Relaxed structures: amorphous SiO2/HfO2 with an oxide layer of 75% Y and 25% Ca

Each slab has the added oxide between SiO2 below and HfO2 above. Learned potentials melted, quenched and relaxed it. DFT then relaxed only its middle, for up to 12 steps.

A slab (Ca2Hf24O107Si24Y6), relaxed in r2SCAN:
163
Lattice="10.5 0 0 0 10.5 0 0 0 29" pbc="T T F"
O 3.771 7.743 5.308
O 9.585 5.311 5.411
O 9.465 2.635 5.534
O 9.933 0.17 5.586
O 1.26 6.575 5.585
O 5.697 9.625 5.588
O 1.648 9.165 5.685
O 7.476 1.032 5.949
Si 2.315 7.725 6.004
O 9.752 8.157 5.964
Si 10.224 6.617 6.149
O 6.062 6.858 6.079
Si 5.131 8.196 6.095
Si 9.016 1.282 6.302
O 4.958 1.707 6.285
Si 9.757 3.975 6.339
Si 0.182 9.459 6.301
Si 6.038 0.501 6.411
O 5.662 4.224 6.653
O 0.708 3.971 7.056
Si 4.71 3.021 7.223
O 3.136 3.356 7.251
Si 5.891 5.716 7.253
O 8.655 4.036 7.528
O 2.402 7.455 7.614
O 9.818 6.382 7.721
O 4.741 8.423 7.665
O 9.345 1.273 7.923
O 0.458 9.829 7.877
O 6.136 0.165 7.971
Si 1.774 3.389 8.121
O 4.539 5.926 8.144
O 7.151 5.95 8.242
Si 8.667 5.42 8.362
Si 3.788 7.325 8.421
O 1.317 1.88 8.552
Si 0.189 0.711 8.711
O 5.104 2.772 8.767
O 1.985 4.136 9.554
Si 5.932 10.402 9.556
O 4.385 10.029 9.809
O 8.928 5.365 9.977
O 3.732 7.509 9.992
O 7.052 9.435 10.182
O 10.322 0.706 10.264
Si 5.098 2.599 10.315
O 6.054 1.276 10.575
O 5.844 3.917 10.837
Si 3.687 8.933 10.798
O 3.618 2.489 10.933
Si 2.324 3.483 11.018
O 9.464 8.736 11.169
O 2.191 9.185 11.183
Si 7.901 8.767 11.444
Si 8.611 5.939 11.477
O 7.521 7.168 11.541
O 1.101 2.633 11.615
Si 0.056 1.361 11.736
O 2.678 4.71 12.019
O 4.729 8.82 12.048
O 7.682 4.851 12.342
O 9.236 2.06 12.388
Si 6.158 4.279 12.365
O 9.931 6.073 12.401
Y 0.645 8.352 12.373
O 0.51 0.157 12.7
Y 7.259 1.27 12.717
O 7.528 9.591 12.814
O 5.141 5.411 12.937
Si 3.507 5.45 13.195
O 3.201 7.046 13.183
O 5.99 3.004 13.3
Si 4.273 8.304 13.52
Y 10.012 4.172 14.014
O 3.413 9.437 14.255
O 5.556 7.905 14.422
Ca 7.055 6.176 14.505
O 3.117 4.808 14.624
O 0.361 8.429 14.621
Y 0.389 0.42 14.837
O 6.894 1.055 14.793
O 0.659 2.59 14.806
O 8.098 4.076 14.831
O 8.447 7.753 15.294
Y 7.111 9.485 15.261
Si 10.026 7.482 15.638
O 10.107 5.83 15.676
Y 6.651 2.998 15.752
O 9.176 0.032 16.066
O 5.506 5.185 16.126
O 2.588 7.422 16.068
O 2.047 0.326 16.179
Hf 3.25 9.307 16.265
Hf 3.484 5.737 16.4
Ca 2.16 2.53 16.486
O 5.216 9.814 16.658
O 10.377 7.673 17.293
O 4.488 1.899 17.587
O 7.743 4.506 17.597
O 7.431 1.887 17.692
O 0.194 2.189 17.673
O 4.491 6.979 17.738
O 3.312 4.302 17.789
O 7.583 7.082 17.823
Hf 9.334 0.708 17.911
Hf 9.433 5.75 17.969
Hf 6.112 5.764 18.015
Hf 5.879 0.488 18.185
O 0.689 4.907 18.224
O 7.698 9.913 18.25
O 2.638 9.123 18.351
O 10.411 9.993 19.029
Hf 0.73 8.283 19.095
Hf 4.097 3.044 19.189
Hf 7.579 3.216 19.321
Hf 0.402 3.262 19.329
O 5.772 4.296 19.329
Hf 4.016 8.09 19.355
Hf 7.465 8.326 19.385
O 5.544 9.471 19.459
O 9.162 4.467 19.619
O 2.265 2.354 19.713
O 9.38 7.247 19.684
O 5.815 1.796 19.829
O 9.191 1.895 19.784
O 5.906 6.987 19.831
O 2.3 7.109 19.881
O 0.547 3.057 21.459
O 4.052 3.056 21.453
O 7.551 3.057 21.456
O 0.552 8.308 21.469
O 4.054 8.309 21.469
O 7.555 8.311 21.47
O 0.551 0.53 21.656
O 4.051 0.529 21.655
O 7.551 0.53 21.663
O 0.553 5.782 21.657
O 4.053 5.782 21.652
O 7.552 5.785 21.657
Hf 2.301 1.646 21.939
Hf 5.801 1.645 21.941
Hf 9.3 1.648 21.945
Hf 2.303 6.899 21.95
Hf 5.802 6.9 21.949
Hf 9.303 6.9 21.951
Hf 0.551 4.311 23.043
Hf 4.051 4.309 23.037
Hf 7.55 4.309 23.041
Hf 0.551 9.564 23.052
Hf 4.051 9.563 23.052
Hf 7.551 9.562 23.056
O 2.303 3.018 23.408
O 5.8 3.015 23.41
O 9.298 3.017 23.416
O 2.301 8.27 23.423
O 5.803 8.267 23.425
O 9.304 8.27 23.426
O 2.301 0.213 23.473
O 5.798 0.211 23.477
O 9.302 0.212 23.477
O 2.303 5.458 23.471
O 5.799 5.456 23.47
O 9.301 5.458 23.471

A slab (Ca2Hf24O107Si24Y6), relaxed in r2SCAN:
163
Lattice="10.5 0 0 0 10.5 0 0 0 29" pbc="T T F"
O 0.125 0.099 5.201
O 0.422 7.996 5.259
O 2.744 9.601 5.408
O 8.546 9.056 5.505
O 8.246 1.367 5.626
Si 1.164 9.407 5.667
O 7.656 3.997 5.81
O 8.871 6.288 5.769
Si 9.131 0.048 5.908
Si 9.46 7.758 5.989
O 6.388 6.367 6.345
O 4.395 0.877 6.358
O 4.925 8.612 6.423
Si 7.702 5.45 6.544
Si 7.792 2.586 6.615
Si 3.871 9.848 6.593
O 3.899 6.18 7.066
Si 5.206 7.167 7.106
O 3.931 3.467 7.169
O 6.352 2.299 7.269
O 1.158 9.436 7.279
Si 4.771 2.083 7.401
O 9.299 10.493 7.538
O 9.624 7.905 7.624
O 8.867 2.793 7.827
Si 3.706 4.853 8.001
Si 10.282 9.322 8.085
O 7.91 5.144 8.15
O 3.472 9.816 8.181
O 2.251 5.004 8.7
O 5.641 7.363 8.671
O 4.45 1.598 8.914
Si 8.786 3.986 8.938
O 4.816 4.963 9.208
O 10.331 4.234 9.302
Si 3.596 0.316 9.418
O 0.084 9.418 9.667
Si 4.994 6.492 9.822
O 2.056 0.733 9.856
Si 1.17 4.92 9.894
O 3.578 7.069 10.208
O 8.048 3.641 10.388
O 0.662 6.266 10.637
O 4.368 10.077 10.638
Si 1.02 10.272 10.669
O 6.06 6.583 11.044
O 2.04 4.059 11.052
O 2.071 9.323 11.524
O 0.011 0.368 11.772
Y 2.303 7.055 11.793
Si 7.582 3.502 11.966
O 6.061 4.279 12.101
Si 3.566 9.968 12.074
Si 5.691 5.86 12.425
O 3.392 1.001 12.492
O 7.045 2.063 12.503
Si 1.665 3.87 12.631
O 0.797 2.533 12.68
Y 4.822 2.459 12.919
O 4.141 6.057 12.851
Ca 9.712 6.207 12.898
O 8.606 4.239 12.994
O 1.196 5.32 13.133
Si 0.24 1.126 13.21
O 4.082 8.97 13.204
O 6.756 6.358 13.563
O 2.871 3.552 13.764
O 1.484 7.892 13.8
O 9.434 1.394 14.03
O 1.169 0.103 14.118
Y 7.516 0.805 14.586
O 5.354 1.35 14.678
Y 3.235 6.753 14.797
Si 1.275 9.147 14.806
O 5.314 4.61 14.928
Si 6.193 5.993 15.088
O 0.629 3.347 15.28
Si 2.178 3.604 15.338
Y 9.11 3.92 15.316
O 9.911 6.123 15.298
Ca 4.801 9.651 15.341
O 5.205 7.214 15.46
O 10.408 8.758 15.648
O 2.564 8.994 15.836
O 7.135 9.533 15.852
O 7.574 2.426 16.026
O 2.548 5.088 15.967
O 7.446 5.607 16.023
O 2.969 2.414 16.105
Y 5.244 2.942 16.244
Si 10.214 7.281 16.338
O 1.014 7.105 17.369
O 9.072 7.423 17.559
O 3.749 0.289 17.764
O 1.217 0.357 17.794
O 6.346 0.64 17.754
O 9.056 3.957 17.766
Hf 7.479 9.33 17.807
O 8.903 0.418 17.876
O 3.884 3.891 17.922
O 6.484 3.896 17.902
O 3.585 7.347 17.87
O 6.534 7.427 17.899
O 1.317 3.806 17.953
Hf 2.457 9.176 18.017
Hf 2.363 2.038 18.139
Hf 2.443 5.52 18.124
Hf 7.562 5.673 18.111
Hf 7.703 2.159 18.177
Hf 10.288 0.303 19.322
Hf 5.04 7.446 19.336
Hf 5.039 0.454 19.368
Hf 10.342 3.865 19.36
Hf 10.225 7.373 19.391
O 0.945 8.98 19.395
O 6.134 9.246 19.442
Hf 5.111 3.932 19.477
O 0.928 5.7 19.541
O 0.875 2.055 19.604
O 6.158 5.689 19.622
O 6.198 2.172 19.687
O 8.9 9.057 19.743
O 3.603 2.086 19.787
O 8.915 2.199 19.817
O 3.632 5.617 19.823
O 8.867 5.713 19.751
O 3.615 9.151 19.776
O 4.762 0.388 21.474
O 10.014 0.389 21.485
O 4.762 3.895 21.479
O 10.013 3.891 21.486
O 4.761 7.387 21.476
O 10.014 7.386 21.485
O 2.235 0.388 21.672
O 7.487 0.389 21.675
O 2.232 3.891 21.666
O 7.488 3.89 21.676
O 2.232 7.385 21.672
O 7.486 7.389 21.678
Hf 3.351 2.14 21.953
Hf 8.604 2.139 21.966
Hf 3.353 5.639 21.958
Hf 8.604 5.641 21.969
Hf 3.35 9.137 21.955
Hf 8.602 9.139 21.968
Hf 0.769 0.387 23.066
Hf 6.012 0.388 23.06
Hf 0.77 3.888 23.067
Hf 6.016 3.889 23.063
Hf 0.767 7.386 23.07
Hf 6.012 7.388 23.064
O 4.719 2.14 23.428
O 9.974 2.139 23.44
O 4.718 5.647 23.437
O 9.971 5.644 23.446
O 4.719 9.14 23.428
O 9.975 9.14 23.439
O 1.917 2.141 23.483
O 7.161 2.139 23.487
O 1.916 5.634 23.49
O 7.16 5.637 23.491
O 1.917 9.136 23.489
O 7.161 9.139 23.491

A slab (Ca2Hf24O107Si24Y6), relaxed in r2SCAN:
163
Lattice="10.5 0 0 0 10.5 0 0 0 29" pbc="T T F"
O 7.008 1.477 5.216
O 7.602 4.289 5.249
O 7.91 9.407 5.301
O 3.692 1.853 5.416
O 3.615 4.779 5.517
O 8.846 6.849 5.474
O 2.352 7.379 5.592
O 5.194 10.15 5.62
O 0.074 8.82 5.824
O 2.514 9.981 5.918
Si 6.789 10.482 5.86
Si 7.038 2.917 5.986
Si 9.007 8.393 6.027
Si 7.943 5.652 6.121
Si 3.836 0.393 6.17
Si 3.943 3.288 6.171
Si 2.973 6.073 6.339
Si 1.629 8.667 6.312
O 6.534 6.389 6.434
O 5.534 3.272 6.526
O 1.665 5.462 7.09
O 8.116 2.613 7.152
O 4.109 6.675 7.345
O 2.869 3.189 7.4
O 8.678 5.124 7.485
O 6.96 10.434 7.481
O 8.649 8.45 7.625
O 0.127 3.354 7.704
O 3.984 0.674 7.775
Si 5.672 6.67 7.765
Si 1.584 4.051 7.868
O 1.655 8.47 7.939
Si 9.042 3.619 8
Si 7.398 9.168 8.401
O 6.181 8.06 8.46
O 5.913 5.393 8.733
Si 3.583 0.792 9.324
O 2.114 0.145 9.389
Si 1.58 9.128 9.419
O 1.648 4.42 9.466
O 8.975 3.599 9.587
O 3.596 2.331 9.751
O 7.664 9.402 9.949
O 0.111 9.267 10.115
O 6.526 3.269 10.186
Si 5.988 4.848 10.261
O 4.506 0.053 10.475
O 8.344 1.283 10.458
O 2.438 8.25 10.482
Si 8.009 2.848 10.625
O 4.494 4.562 10.853
Si 3.848 3.122 11.134
Si 1.526 4.587 11.059
O 6.858 5.782 11.161
Si 7.899 10.418 11.165
O 0 4.61 11.615
O 2.195 5.944 11.587
O 2.391 3.414 11.797
Si 0.05 9.351 11.757
Si 5.026 0.572 11.929
Si 2.105 7.499 11.888
O 6.588 0.197 12.055
O 4.707 2.148 12.104
O 8.358 3.263 12.133
Ca 8.603 6.452 12.078
O 9.018 9.727 12.11
O 0.424 7.763 12.21
O 1.14 10.228 12.501
Si 9.766 3.703 12.817
O 2.934 7.974 13.162
O 4.358 10.396 13.273
O 0.212 2.592 13.38
O 9.381 4.81 13.929
O 8.473 7.367 14.013
Hf 2.198 9.975 14.22
Y 10.493 6.848 14.681
Si 5.03 10.322 14.815
Y 1.496 3.208 14.946
O 6.44 9.515 14.904
O 2.268 1.221 14.993
O 1.799 5.526 14.962
O 8.03 2.078 15.214
O 1.28 8.563 15.216
Y 3.284 7.099 15.322
O 5.392 1.251 15.457
O 3.908 9.393 15.52
O 5.331 6.294 15.818
Y 7.374 7.602 15.778
Y 8.458 3.997 15.913
Hf 7.495 0.467 16.03
O 8.833 9.43 16.127
O 9.285 6.051 16.307
O 0.001 2.974 16.467
O 6.467 4.205 17.422
Y 4.969 2.321 17.537
O 3.559 7.503 17.574
O 6.193 0.249 17.672
O 3.69 4.192 17.657
O 3.562 0.603 17.849
O 8.608 0.855 17.828
Hf 5.016 5.863 17.788
O 5.994 7.806 17.834
Hf 9.718 9.373 17.943
O 8.436 7.678 17.987
O 9.007 4.094 18.137
O 0.45 7.86 18.104
Hf 9.878 6.109 18.238
Hf 4.621 9.318 18.176
Hf 10.106 2.252 18.281
O 0.617 0.302 18.455
O 1.107 5.369 18.866
O 6.301 2.376 19.341
O 1.23 2.593 19.32
Hf 2.37 0.803 19.42
Hf 7.416 4.088 19.388
Hf 2.596 4.177 19.404
O 6.3 5.827 19.435
Ca 2.188 7.43 19.354
Hf 7.298 0.62 19.483
Hf 7.198 7.688 19.528
O 3.354 9.445 19.799
O 6.059 9.43 19.778
O 8.738 9.467 19.808
O 8.8 2.318 19.944
O 3.647 2.38 19.884
O 3.698 5.798 19.873
O 8.788 5.972 19.938
O 7.629 0.639 21.566
O 2.379 0.656 21.566
O 2.38 4.15 21.56
O 7.629 4.14 21.56
O 7.629 7.642 21.564
O 2.379 7.658 21.563
O 4.909 0.647 21.759
O 10.159 0.649 21.762
O 4.908 4.147 21.756
O 10.159 4.147 21.762
O 4.908 7.65 21.758
O 10.157 7.652 21.763
Hf 3.793 2.398 22.045
Hf 9.044 2.396 22.047
Hf 3.797 5.899 22.041
Hf 9.046 5.896 22.047
Hf 3.792 9.399 22.048
Hf 9.043 9.399 22.05
Hf 1.134 4.149 23.148
Hf 6.381 4.142 23.146
Hf 6.38 7.643 23.149
Hf 6.378 0.642 23.15
Hf 1.129 0.652 23.153
Hf 1.131 7.652 23.15
O 2.427 2.405 23.521
O 7.674 2.391 23.518
O 2.43 5.902 23.514
O 7.678 5.886 23.519
O 2.425 9.403 23.523
O 7.673 9.387 23.524
O 5.232 2.395 23.573
O 10.484 2.401 23.578
O 5.236 5.896 23.57
O 10.489 5.901 23.573
O 5.231 9.395 23.576
O 10.482 9.404 23.579

A slab (Ca2Hf24O107Si24Y6), relaxed in r2SCAN:
163
Lattice="10.5 0 0 0 10.5 0 0 0 29" pbc="T T F"
O 0.666 5.363 5.141
O 9.705 2.914 5.223
O 2.442 7.147 5.511
O 4.953 0.424 5.582
O 10.183 0.298 5.65
O 7.594 1.298 5.661
O 0.193 8.203 5.748
O 2.316 9.972 5.748
Si 9.18 1.547 6
Si 10.303 4.247 5.957
O 4.221 5.457 5.989
Si 0.956 6.766 5.965
O 5.508 2.968 6.117
O 4.506 8.368 6.21
Si 0.749 9.684 6.213
Si 6.073 1.426 6.264
O 6.653 5.391 6.255
Si 3.874 9.891 6.285
O 9.153 5.271 6.416
Si 3.725 6.947 6.447
Si 5.353 4.503 6.634
O 0.578 3.699 7.278
Si 7.882 5.614 7.26
O 9.308 1.839 7.598
O 0.909 6.389 7.564
O 6.154 0.969 7.83
O 0.769 9.697 7.847
O 3.804 10.355 7.849
O 7.91 7.113 7.911
O 3.369 6.848 8.043
O 5.13 4.514 8.255
Si 10.492 2.656 8.374
O 7.689 4.542 8.481
Si 2.011 6.292 8.749
Si 4.909 0.551 8.799
O 1.204 1.643 8.752
Si 0.873 0.098 9.233
O 2.438 4.743 9.204
O 4.079 2.032 9.257
Si 6.321 4.519 9.431
Ca 7.906 1.526 9.564
Si 7.623 7.128 9.55
O 6.908 8.578 9.72
O 9.955 3.123 9.805
O 4.195 8.451 9.852
Si 3.282 3.423 9.993
O 6.455 6.04 10.036
O 1.717 7.296 9.979
O 2.032 9.93 10.135
O 5.543 0.08 10.195
O 10.019 0.164 10.195
O 6.655 3.195 10.256
O 8.92 7.035 10.441
Si 2.691 8.497 10.486
Si 5.582 8.952 10.51
O 1.995 2.822 10.78
O 4.311 4.047 11.068
Si 0.494 3.21 11.222
O 8.03 1.014 11.681
O 0.145 4.654 11.744
Si 9.584 0.626 11.835
O 10.482 1.948 12.099
O 2.927 8.275 12.051
O 5.6 8.591 12.062
Ca 6.043 2.475 12.206
Y 9.607 6.339 12.314
O 9.901 9.982 12.921
Si 4.243 8.525 12.996
Y 3.819 4.97 13.335
O 2.255 3.774 13.426
O 5.994 4.374 13.441
O 4.183 9.983 13.668
O 0.065 7.622 13.759
O 4.307 7.206 13.897
O 8.302 5.766 14.01
O 1.685 9.785 14.147
Si 0.197 9.212 14.155
Si 7.018 4.906 14.595
Si 3.053 10.345 14.844
O 10.066 1.881 14.999
O 2.941 1.375 15.201
Y 1.425 3.001 15.154
O 7.484 3.584 15.417
O 6.39 5.881 15.747
O 10.111 9.205 15.664
O 3.504 4.978 15.753
Y 9.452 6.88 15.768
O 7.107 0.414 15.872
Hf 8.465 1.901 15.983
O 0.242 5.13 16.046
O 3.489 9.284 16.026
Y 4.511 7.008 16.083
O 1.644 3.165 17.531
O 5.617 8.324 17.508
O 8.908 0.636 17.596
O 8.785 5.856 17.607
O 8.656 8.508 17.633
Hf 6.954 9.999 17.625
O 1.647 0.459 17.679
O 5.141 3.15 17.658
O 8.851 3.186 17.656
Hf 3.442 4.311 17.681
O 1.532 8.401 17.703
O 5.057 0.338 17.829
Y 6.899 4.578 17.799
Hf 10.443 9.804 17.915
Hf 0.023 4.663 17.992
Hf 3.303 9.856 18.012
O 4.674 5.892 18.102
O 1.977 5.606 18.324
O 7.018 0.828 19.215
Hf 1.657 1.918 19.241
Hf 5.186 1.889 19.229
Hf 8.638 7.232 19.226
Hf 8.741 1.946 19.296
Hf 1.533 7.254 19.3
Hf 5.433 7.368 19.289
O 6.962 6.098 19.41
O 3.354 0.782 19.546
O 10.454 0.768 19.505
O 10.354 6.105 19.483
O 3.413 3.352 19.645
O 3.477 8.368 19.551
O 0.001 3.337 19.693
O 6.973 3.288 19.698
O 10.391 8.626 19.67
O 6.99 8.655 19.722
O 1.699 2.199 21.376
O 5.202 2.197 21.371
O 8.7 2.201 21.371
O 5.202 7.448 21.369
O 1.708 7.45 21.358
O 8.701 7.451 21.362
O 1.707 4.725 21.56
O 5.205 4.724 21.561
O 8.705 4.728 21.559
O 1.705 9.98 21.555
O 5.206 9.976 21.568
O 8.703 9.978 21.562
Hf 3.454 8.862 21.847
Hf 10.454 8.865 21.841
Hf 3.455 3.609 21.855
Hf 6.955 3.611 21.85
Hf 10.454 3.613 21.856
Hf 6.955 8.863 21.852
Hf 1.707 6.202 22.944
Hf 8.706 6.2 22.947
Hf 1.704 0.945 22.956
Hf 5.205 0.948 22.957
Hf 8.705 0.949 22.955
Hf 5.206 6.196 22.952
O 3.454 2.241 23.331
O 6.952 2.242 23.326
O 10.448 2.245 23.333
O 3.449 7.494 23.322
O 6.958 7.491 23.324
O 10.456 7.496 23.312
O 6.956 5.049 23.375
O 3.457 5.051 23.377
O 10.456 5.056 23.374
O 3.451 10.299 23.375
O 6.957 10.299 23.383
O 10.457 10.301 23.372

A slab (Ca2Hf24O107Si24Y6), relaxed in r2SCAN:
163
Lattice="10.5 0 0 0 10.5 0 0 0 30" pbc="T T F"
O 9.567 7.525 5.517
O 6.724 8.22 5.495
O 1.742 6.793 5.973
O 4.538 7.1 6.016
Si 8.147 7.855 6.285
Si 5.357 8.448 6.434
Si 0.199 6.823 6.495
O 7.968 3.675 6.665
O 10.166 5.298 6.745
Si 3.17 6.574 6.745
O 4.016 9.436 6.776
O 5.403 3.307 6.945
O 6.979 1.038 6.958
O 3.407 5.007 6.996
O 7.877 6.436 7.129
O 8.493 9.266 7.067
Si 6.842 2.643 7.293
Si 8.683 5.002 7.351
O 6.141 8.973 7.791
Si 7.304 10.127 7.778
Si 4.506 4.257 7.912
O 0.11 7.643 7.897
O 3.148 7.397 8.149
Si 3.329 9.028 8.224
O 1.824 9.548 8.474
O 5.345 5.358 8.825
O 6.963 2.756 8.903
O 3.683 3.305 8.923
O 8.854 4.557 8.924
Si 0.592 8.653 9.061
O 7.638 0.006 9.305
O 4.172 9.455 9.54
O 10.077 9.801 9.544
O 9.391 1.949 9.551
Si 8.338 3.194 9.656
Si 9.037 0.413 10.045
O 0.926 7.66 10.31
Si 3.288 3.496 10.448
Si 4.943 5.851 10.388
O 1.709 3.166 10.571
O 3.529 5.085 10.756
O 4.32 7.322 10.838
O 8.915 6.707 10.964
Si 4.256 8.918 11.056
O 8.021 3.451 11.212
Si 10.434 6.826 11.335
O 6.075 5.6 11.447
O 0.71 5.37 11.545
O 9.01 0.293 11.615
O 4.136 2.756 11.627
Si 1.008 3.817 11.875
O 5.461 9.47 11.952
O 2.956 9.162 12.053
O 10.295 2.939 12.393
O 2.411 1.232 12.639
Ca 2.53 6.563 12.634
Si 8.714 3.193 12.653
Y 7.65 6.302 12.663
O 0.159 7.507 12.778
Si 3.271 2.574 13.018
O 2.207 3.864 13.006
O 7.615 8.534 13.017
Y 9.59 9.471 13.117
Si 2.512 10.25 13.233
O 8.108 1.95 13.443
Si 6.214 9.236 13.38
O 8.516 4.504 13.543
O 1.105 9.773 13.829
O 6.314 0.174 14.105
O 3.952 2.448 14.435
O 5.497 8.182 14.404
Si 7.582 1.031 14.644
O 3.4 10.228 14.595
O 2.76 6.874 14.805
O 7.47 6.512 15.012
O 8.728 10.435 15.036
Si 6.186 7.258 15.606
Y 1.85 8.714 15.673
O 7.185 2.037 15.827
Ca 7.903 4.398 15.771
O 5.086 6.08 15.906
Hf 3.151 1.314 15.99
O 1.357 1.984 15.996
Si 3.496 6.338 16.189
O 10.429 7.872 16.188
O 2.553 5.202 16.812
O 9.857 3.995 16.868
O 6.639 8.187 16.901
Y 8.924 9.192 16.925
O 3.497 7.743 17.072
O 2.474 10.242 17.194
O 4.311 2.18 17.374
Hf 10.482 2.186 17.426
Y 0.296 5.945 17.382
Hf 6.298 2.114 17.697
O 7.17 3.842 17.805
O 9.86 0.347 17.904
O 7.237 0.28 18.051
O 4.781 5.12 18.642
O 8.803 6.006 18.671
O 1.282 7.838 18.675
Hf 2.938 8.891 18.684
O 1.316 2.319 18.817
Y 3.047 3.916 18.785
Hf 6.447 8.948 18.847
O 4.756 10.012 18.858
O 1.248 5.168 19.112
O 8.486 8.852 19.189
O 9.036 2.347 19.318
Hf 8.225 4.184 19.532
O 6.157 2.186 19.698
Hf 8.588 0.44 19.8
O 6.488 7.443 20.112
O 3.52 7.5 20.065
Hf 4.997 6.016 20.286
Hf 4.862 0.92 20.368
Hf 1.557 1.15 20.426
O 3.319 2.2 20.412
Hf 1.607 6.599 20.361
Hf 8.694 6.972 20.46
O 2.848 10.15 20.555
O 10.31 0.072 20.734
O 6.702 10.227 20.702
O 6.769 4.876 20.766
O 9.671 4.95 20.803
O 3.189 5.041 20.841
O 10.414 7.614 20.876
O 1.404 0.917 22.444
O 4.915 0.918 22.441
O 8.409 0.924 22.441
O 1.412 6.166 22.436
O 4.907 6.169 22.439
O 8.408 6.171 22.436
O 1.41 3.637 22.632
O 4.908 3.639 22.628
O 8.409 3.644 22.636
O 1.407 8.889 22.633
O 4.908 8.891 22.638
O 8.408 8.894 22.632
Hf 3.159 4.755 22.919
Hf 6.658 4.758 22.919
Hf 10.16 4.755 22.919
Hf 3.158 10.003 22.924
Hf 6.658 10.009 22.926
Hf 10.157 10.009 22.925
Hf 1.408 2.17 24.027
Hf 4.909 2.171 24.023
Hf 8.408 2.171 24.027
Hf 1.407 7.417 24.022
Hf 4.907 7.418 24.025
Hf 8.407 7.421 24.021
O 3.16 0.874 24.393
O 6.662 0.876 24.401
O 10.155 0.875 24.402
O 3.159 3.316 24.449
O 6.656 3.319 24.448
O 3.158 6.122 24.394
O 6.657 6.125 24.393
O 10.16 6.125 24.39
O 10.156 8.566 24.449
O 10.159 3.318 24.45
O 3.155 8.565 24.452
O 6.658 8.567 24.451

A slab (Ca2Hf24O107Si24Y6), relaxed in r2SCAN:
163
Lattice="10.5 0 0 0 10.5 0 0 0 29" pbc="T T F"
O 8.241 4.316 5.135
O 5.349 4.508 5.267
O 0.232 5.026 5.254
O 10.277 2.437 5.656
O 2.716 5.594 5.668
O 0.695 7.567 5.724
Si 9.689 3.949 5.84
Si 6.854 4.629 5.949
O 0.072 10.287 5.903
O 8.18 1.117 6.097
Si 1.188 6.043 6.072
O 2.595 9.152 6.083
Si 3.985 4.705 6.193
O 5.634 1.477 6.316
O 3.477 3.138 6.431
Si 0.996 9.025 6.391
Si 9.772 1.103 6.455
O 6.851 6.189 6.459
O 5.046 8.304 6.896
Si 7.044 1.832 7.011
Si 4.295 1.884 7.129
O 6.988 3.467 7.101
Si 3.743 9.258 7.232
O 3.729 0.395 7.446
O 4.532 5.652 7.443
Si 5.669 6.847 7.399
O 9.613 4.097 7.468
O 0.929 5.877 7.683
O 0.747 9.041 8.002
O 9.845 1.242 8.106
O 7.288 1.22 8.507
O 4.702 2.615 8.513
Si 10.188 5.199 8.506
O 3.22 8.6 8.626
O 8.946 6.193 8.79
O 6.398 7.083 8.824
Si 1.735 8.463 9.217
Si 8.687 1.508 9.29
O 2.804 4.277 9.479
Si 7.685 6.553 9.723
O 1.697 6.929 9.71
O 8.815 3.031 9.862
Si 4.03 3.224 9.855
O 0.341 4.738 9.88
Si 1.81 5.38 10.15
O 8.545 0.564 10.594
O 1.608 9.268 10.611
O 3.4 1.922 10.72
O 7.581 5.244 10.679
O 8.093 7.747 10.731
O 4.863 4.002 10.947
Si 8.314 3.883 11.169
O 1.973 5.51 11.742
O 5.123 0.12 11.918
Si 3.81 1.078 12.041
O 3.821 8.397 12.028
O 7.355 3.03 12.059
Si 2.284 9.033 12.087
Si 8.795 0.522 12.213
O 9.663 4.161 12.2
O 10.162 1.439 12.34
Si 8.114 8.157 12.292
O 9.088 9.434 12.447
O 2.558 0.122 12.552
Y 3.489 4.187 12.593
O 6.534 8.44 12.704
Si 5.087 9.18 12.728
Si 10.408 2.904 13.011
O 1.497 3.17 13.145
O 1.369 8.222 13.105
Y 0.485 6.257 13.236
O 4.08 2.076 13.308
O 8.788 7.091 13.332
O 7.771 0.821 13.434
Y 6.356 2.553 13.792
O 5.283 4.697 13.8
O 4.638 9.464 14.269
O 2.96 5.727 14.401
Ca 1.983 1.381 14.529
O 9.849 2.703 14.509
Si 4.538 5.591 14.904
O 0.324 5.187 15.126
O 5.405 6.842 15.489
Y 8.104 7.415 15.549
O 7.417 2.753 15.618
Ca 8.525 0.734 15.717
O 0.661 0.262 15.93
Hf 9.107 3.967 15.927
O 7.731 5.375 15.855
O 6.995 9.204 16.025
Hf 2.056 4.673 16.138
Hf 5.049 8.887 16.099
O 4.224 4.631 16.187
O 1.832 2.759 16.416
O 9.958 7.744 16.662
Y 1.302 8.921 16.993
O 3.302 7.961 17.108
O 4.547 10.486 17.111
O 9.49 2.578 17.346
Y 6.068 5.156 17.384
Hf 0.68 1.363 17.645
O 9.956 5.034 17.644
O 2.285 5.202 17.998
O 9.468 0.112 18.055
O 7.719 6.952 18.063
O 2.148 0.169 18.312
Hf 9.755 6.849 18.514
O 4.809 3.777 18.698
O 7.43 3.983 18.713
O 5.193 6.689 18.744
O 1.104 7.631 18.803
Hf 4.217 0.081 19.024
Hf 3.084 7.088 19.019
O 6.227 1.227 19.106
O 0.942 2.896 19.135
Hf 9.502 3.655 19.158
O 6.207 9.354 19.169
Hf 7.989 0.055 19.384
Hf 2.825 3.687 19.399
Hf 6.73 7.575 19.648
Hf 6.188 2.998 19.831
O 8.659 8.665 19.943
O 3.692 8.82 19.924
O 3.759 1.886 19.989
O 8.69 1.917 20.026
O 9.266 5.468 20.035
O 3.4 5.403 20.141
O 2.28 0.1 21.63
O 7.53 0.102 21.632
O 2.282 3.606 21.631
O 7.531 3.6 21.632
O 2.281 7.101 21.631
O 7.53 7.104 21.631
O 4.811 0.102 21.828
O 10.057 0.1 21.828
O 4.81 3.601 21.829
O 10.061 3.601 21.828
O 4.809 7.103 21.827
O 10.059 7.097 21.828
Hf 3.698 1.851 22.112
Hf 8.946 1.851 22.114
Hf 8.946 5.349 22.115
Hf 3.696 5.352 22.115
Hf 8.945 8.848 22.114
Hf 3.696 8.852 22.113
Hf 1.032 0.099 23.215
Hf 6.284 0.101 23.219
Hf 1.034 3.6 23.218
Hf 6.283 3.601 23.218
Hf 1.033 7.098 23.218
Hf 6.282 7.101 23.217
O 2.33 1.853 23.583
O 5.138 1.851 23.643
O 7.58 1.854 23.59
O 10.389 1.851 23.641
O 10.387 5.349 23.644
O 2.33 5.354 23.59
O 5.136 5.353 23.642
O 7.577 5.352 23.586
O 10.389 8.849 23.638
O 2.331 8.851 23.588
O 5.139 8.854 23.641
O 7.581 8.851 23.59
